Relaxed structures from a DFT study of a vacancy of O next to a vacancy of Si in Si2N2O (Cmc21)

They can include metastable forms, forms that only their symmetry keeps from distorting, and reference structures, such as a clean host or a free molecule. Many lattices were held, and may come from another functional. Learned potentials proposed many of the starting structures, and made any amorphous part.

A supercell with the defect (64 N, 31 O and 63 Si atoms, net moment 2 μB), relaxed in HSE06:
158
Lattice="4.4423 8.2515 -9.7118 -4.4423 -8.2515 -9.7118 -13.327 -2.7505 0" pbc="T T T"
N -1.948 -0.71 -18.658
Si -11.743 -3.576 -16.984
Si -10.452 -0.821 -16.993
Si -7.301 -0.804 -17.002
Si -1.569 -0.846 -16.981
O -13.321 -3.894 -16.753
O -8.876 -1.129 -16.765
N -6.389 -2.062 -16.253
N -11.374 -2.063 -16.24
N -2.493 -2.082 -16.235
N -6.911 0.686 -16.232
N -1.945 0.672 -16.237
Si -7.318 -4.673 -14.583
Si -11.749 -1.918 -14.564
Si -6.016 -1.903 -14.587
Si -2.865 -1.928 -14.563
Si -10.454 0.832 -14.567
Si -7.306 0.838 -14.573
Si -1.567 0.823 -14.559
Si -10.461 -4.674 -14.548
O -8.881 -4.347 -14.324
O -4.441 -1.604 -14.325
O -8.881 1.154 -14.333
O 0.001 1.163 -14.339
N -10.789 -6.208 -13.823
N -11.397 -3.428 -13.818
N -6.394 -3.42 -13.833
N -2.497 -3.437 -13.81
N -10.829 -0.672 -13.816
N -6.937 -0.674 -13.813
N -1.938 -0.687 -13.81
N -6.391 2.073 -13.803
N -2.501 2.064 -13.814
Si -7.308 -6.376 -12.162
Si -5.996 -3.536 -12.187
Si -10.426 -6.352 -12.127
Si -11.75 -3.556 -12.116
Si -2.858 -3.576 -12.139
Si -10.477 -0.828 -12.134
Si -7.331 -0.815 -12.148
Si -1.557 -0.83 -12.134
Si -6.016 1.925 -12.137
Si -2.871 1.915 -12.136
Si -1.575 4.671 -12.14
Si 1.574 4.669 -12.144
O -8.854 -6.725 -11.906
O -13.322 -3.912 -11.881
O -4.445 -3.888 -11.891
O -8.893 -1.144 -11.901
O -4.445 1.6 -11.895
O -0.001 4.358 -11.907
N -10.694 -4.771 -11.588
N -15.287 -7.577 -11.38
N -11.394 -7.571 -11.4
N -6.893 -4.832 -11.401
N -6.397 -2.066 -11.389
N -2.493 -2.071 -11.383
N -11.416 -2.039 -11.398
N -10.824 0.692 -11.389
N -6.937 0.679 -11.378
N -1.955 0.672 -11.386
N -6.391 3.428 -11.374
N -2.497 3.428 -11.388
N 1.944 6.18 -11.386
Si -6.839 -4.766 -9.753
Si -16.179 -10.179 -9.705
Si -5.984 -7.503 -9.72
Si -14.902 -7.418 -9.713
Si -11.766 -7.408 -9.732
Si -11.75 -1.992 -9.694
Si -6.009 -1.87 -9.729
Si -2.847 -1.912 -9.71
Si -10.468 0.806 -9.71
Si -7.325 0.841 -9.71
Si -1.548 0.84 -9.717
Si -6.013 3.576 -9.706
Si -2.87 3.575 -9.714
Si -1.577 6.331 -9.72
Si 1.563 6.303 -9.714
O -13.334 -7.084 -9.48
O -4.438 -7.107 -9.462
O -4.437 -1.613 -9.476
O -8.893 1.156 -9.469
O -0.001 1.219 -9.515
O -4.442 3.902 -9.47
O -0.002 6.65 -9.476
N -15.275 -8.925 -8.954
N -11.378 -8.922 -8.97
N -10.742 -6.266 -8.992
N -11.41 -3.438 -8.956
N -2.501 -3.428 -8.958
N -10.832 -0.69 -8.962
N -6.943 -0.675 -8.953
N -1.929 -0.674 -8.954
N -2.505 2.067 -8.962
N -1.949 4.823 -8.963
N 1.939 4.808 -8.955
N -6.894 -6.208 -8.947
N -6.398 -3.405 -8.936
N -6.392 2.071 -8.948
N -6.933 4.82 -8.948
Si -11.748 -3.588 -7.352
Si -10.462 -6.296 -7.306
Si -7.311 -6.336 -7.252
Si -2.86 -3.57 -7.284
Si -10.473 -0.853 -7.296
Si -7.327 -0.816 -7.277
Si -1.546 -0.828 -7.279
Si -6.014 1.927 -7.275
Si -2.87 1.919 -7.292
Si -1.575 4.676 -7.291
Si 1.573 4.656 -7.282
Si -6.011 -3.564 -7.23
O -8.877 -6.646 -7.078
O -4.444 -3.905 -7.066
O -13.326 -3.911 -6.975
O -8.887 -1.151 -7.043
O -4.442 1.599 -7.04
O -0.005 4.357 -7.038
N -15.275 -7.564 -6.529
N -10.842 -4.823 -6.526
N -6.936 -4.821 -6.524
N -11.372 -2.084 -6.517
N -6.394 -2.06 -6.523
N -2.51 -2.06 -6.535
N -10.832 0.668 -6.529
N -6.941 0.683 -6.527
N -1.945 0.684 -6.531
N -6.385 3.432 -6.517
N -2.498 3.432 -6.537
Si -10.472 -4.674 -4.867
Si -11.748 -1.934 -4.864
Si -2.874 -1.919 -4.862
Si -10.457 0.818 -4.86
Si -7.312 0.832 -4.852
Si -1.559 0.827 -4.867
Si -7.323 -4.676 -4.842
Si -6.022 -1.917 -4.844
O -8.892 -4.357 -4.62
O -4.448 -1.602 -4.615
O 0.005 1.144 -4.599
O -8.885 1.154 -4.612
N -11.375 -3.432 -4.09
N -6.392 -3.433 -4.104
N -2.495 -3.424 -4.105
N -10.835 -0.683 -4.096
N -6.954 -0.686 -4.103
N -1.955 -0.675 -4.102
N -2.48 2.077 -4.104
Si -11.749 -3.583 -2.426
Si -10.465 -0.832 -2.429
Si -7.324 -0.829 -2.431
Si -1.565 -0.849 -2.441
O -13.323 -3.912 -2.185
O -8.894 -1.153 -2.177
N -11.385 -2.074 -1.666
N -6.395 -2.07 -1.679
N -1.921 0.667 -1.673

A supercell with the defect (64 N, 31 O and 63 Si atoms), relaxed in HSE06:
158
Lattice="4.4423 8.2515 -9.7118 -4.4423 -8.2515 -9.7118 -13.327 -2.7505 0" pbc="T T T"
N -1.892 -0.719 -18.666
Si -11.732 -3.556 -16.995
Si -10.44 -0.817 -17.001
Si -7.295 -0.776 -16.966
Si -1.552 -0.847 -16.979
O -8.864 -1.153 -16.831
O -13.304 -3.886 -16.741
N -11.347 -2.068 -16.212
N -2.487 -2.085 -16.244
N -6.408 -2.046 -16.213
N -1.943 0.669 -16.231
N -6.926 0.646 -16.117
Si -10.44 -4.678 -14.586
Si -7.3 -4.662 -14.585
Si -6.024 -1.894 -14.56
Si -2.874 -1.924 -14.574
Si -11.735 -1.986 -14.515
Si -10.47 0.796 -14.54
Si -7.33 0.822 -14.491
Si -1.568 0.822 -14.549
O -8.867 -4.347 -14.319
O -4.446 -1.6 -14.327
O -8.906 1.124 -14.262
O 0.011 1.098 -14.323
N -10.745 -6.232 -13.928
N -6.391 -3.415 -13.818
N -2.502 -3.432 -13.823
N -10.831 -0.72 -13.787
N -6.944 -0.689 -13.76
N -1.975 -0.676 -13.806
N -6.405 2.073 -13.785
N -2.483 2.08 -13.801
N -11.367 -3.506 -13.737
Si -10.436 -6.396 -12.264
Si -7.282 -6.357 -12.172
Si -2.865 -3.563 -12.153
Si -5.987 -3.528 -12.178
Si -10.48 -0.901 -12.105
Si -7.33 -0.82 -12.105
Si -1.608 -0.801 -12.129
Si -6.02 1.941 -12.125
Si -2.873 1.956 -12.123
Si 1.576 4.643 -12.137
Si -1.576 4.712 -12.121
O -8.856 -6.582 -11.952
Si -11.774 -3.712 -12.015
O -13.383 -3.868 -11.881
O -4.442 -3.887 -11.893
O -8.887 -1.157 -11.856
O -4.447 1.639 -11.895
O -0.007 4.385 -11.895
N -11.395 -7.599 -11.538
N -15.31 -7.578 -11.41
N -6.865 -4.83 -11.391
N -11.333 -2.179 -11.361
N -6.383 -2.067 -11.367
N -2.519 -2.06 -11.377
N -10.866 0.628 -11.38
N -6.933 0.688 -11.366
N -1.99 0.699 -11.373
N -6.396 3.443 -11.37
N -2.502 3.475 -11.374
N 1.991 6.15 -11.393
N -11.184 -5.182 -11.291
Si -11.825 -6.522 -10.265
Si -14.872 -7.337 -9.766
O -13.363 -6.711 -9.769
Si -16.146 -10.134 -9.729
Si -5.954 -7.503 -9.727
Si -6.787 -4.774 -9.746
Si -11.751 -2.048 -9.671
Si -5.995 -1.866 -9.714
Si -2.848 -1.885 -9.697
Si -10.482 0.769 -9.708
Si -7.335 0.848 -9.705
Si -1.54 0.885 -9.718
Si -6.019 3.6 -9.706
Si -2.865 3.668 -9.703
Si 1.61 6.298 -9.726
Si -1.538 6.52 -9.713
O 0.014 1.249 -9.571
O -4.411 -7.061 -9.488
O -8.908 1.141 -9.48
O -4.45 3.921 -9.46
O 0.058 6.702 -9.519
O -4.433 -1.583 -9.449
N -15.208 -8.871 -8.985
N -11.513 -3.508 -8.957
N -2.506 -3.41 -8.951
N -10.825 -0.73 -8.958
N -6.95 -0.676 -8.959
N -6.409 2.091 -8.957
N -2.452 2.154 -8.956
N 1.941 4.795 -8.965
N -6.924 4.865 -8.954
N -10.854 -7.126 -8.935
N -6.87 -6.215 -8.947
N -6.365 -3.41 -8.93
N -1.929 -0.635 -8.949
N -2.025 5.006 -8.949
N -11.161 -8.619 -8.841
Si -11.775 -3.625 -7.356
Si -10.49 -6.472 -7.328
Si -7.304 -6.342 -7.256
Si -2.849 -3.572 -7.276
Si -10.474 -0.878 -7.293
Si -7.326 -0.824 -7.287
Si -1.557 -0.814 -7.27
Si -6.009 1.932 -7.293
Si -2.857 1.954 -7.3
Si -1.594 4.733 -7.296
Si 1.565 4.653 -7.295
Si -5.991 -3.575 -7.225
O -8.875 -6.653 -7.125
O -4.432 1.614 -7.079
O -0.023 4.387 -7.084
O -4.428 -3.927 -7.045
O -8.884 -1.153 -7.031
O -13.35 -3.912 -6.919
N -10.87 -4.927 -6.608
N -6.941 0.682 -6.56
N -15.253 -7.568 -6.518
N -6.924 -4.829 -6.526
N -11.349 -2.129 -6.519
N -6.381 -2.067 -6.537
N -2.524 -2.055 -6.534
N -10.859 0.651 -6.539
N -1.949 0.705 -6.535
N -6.366 3.449 -6.548
N -2.497 3.465 -6.542
Si -10.485 -4.72 -4.93
Si -11.737 -1.955 -4.878
Si -6.03 -1.922 -4.855
Si -2.884 -1.932 -4.858
Si -10.466 0.817 -4.875
Si -7.323 0.814 -4.891
Si -1.551 0.824 -4.874
Si -7.323 -4.674 -4.847
O -8.905 -4.39 -4.688
O -4.458 -1.609 -4.605
O 0.016 1.122 -4.607
O -8.89 1.168 -4.644
N -11.363 -3.462 -4.122
N -6.413 -3.422 -4.091
N -2.513 -3.448 -4.103
N -10.835 -0.688 -4.119
N -6.989 -0.707 -4.144
N -1.966 -0.678 -4.11
N -2.451 2.088 -4.11
Si -11.739 -3.583 -2.452
Si -1.56 -0.856 -2.454
Si -10.474 -0.827 -2.453
Si -7.351 -0.844 -2.458
O -13.316 -3.895 -2.21
O -8.913 -1.175 -2.194
N -11.385 -2.069 -1.691
N -6.387 -2.021 -1.663
N -1.94 0.658 -1.674
